Relaxed structures from a DFT study of gaseous WCp2H; name: bis(cyclopentadienyl)hydridotungsten

They can include metastable forms and fragments. An ion may have rearranged or come apart. Learned potentials proposed many of the starting structures.

The cation of WCp2H (10 C, 11 H and 1 W atoms, charge +1, triplet), relaxed in ωB97X-D3(BJ):
22
pbc="F F F"
W 0.165 -0.001 -0.262
C 2.41 0.29 0.258
C 1.95 -0.882 0.93
C 0.941 -0.489 1.854
C 0.78 0.929 1.756
C 1.689 1.41 0.772
H 3.195 0.328 -0.496
H 2.31 -1.898 0.763
H 0.401 -1.15 2.531
H 0.095 1.538 2.347
H 1.815 2.448 0.465
C -1.92 -0.93 0.055
C -1.429 -1.409 -1.192
C -1.276 -0.288 -2.062
C -1.681 0.883 -1.354
C -2.077 0.488 -0.045
H -2.152 -1.541 0.928
H -1.209 -2.447 -1.442
H -0.938 -0.324 -3.096
H -1.685 1.9 -1.748
H -2.452 1.148 0.737
H 1.069 -0.003 -1.699

The anion of WCp2H (10 C, 11 H and 1 W atoms, charge -1, singlet), relaxed in ωB97X-D3(BJ):
22
pbc="F F F"
W 0.24 -0.047 -0.227
C 1.493 -1.031 1.422
C 0.3 -0.428 1.964
C 0.362 0.997 1.733
C 1.595 1.295 1.046
C 2.261 0.041 0.865
H 1.795 -2.073 1.512
H -0.487 -0.959 2.5
H -0.37 1.734 2.066
H 1.984 2.283 0.807
H 3.202 -0.086 0.331
C -0.775 -0.333 -2.269
C -1.129 0.96 -1.766
C -1.824 0.728 -0.524
C -1.886 -0.697 -0.293
C -1.231 -1.367 -1.389
H -0.195 -0.505 -3.175
H -0.995 1.916 -2.269
H -2.269 1.5 0.105
H -2.387 -1.192 0.54
H -1.184 -2.44 -1.562
H 1.499 -0.295 -1.415
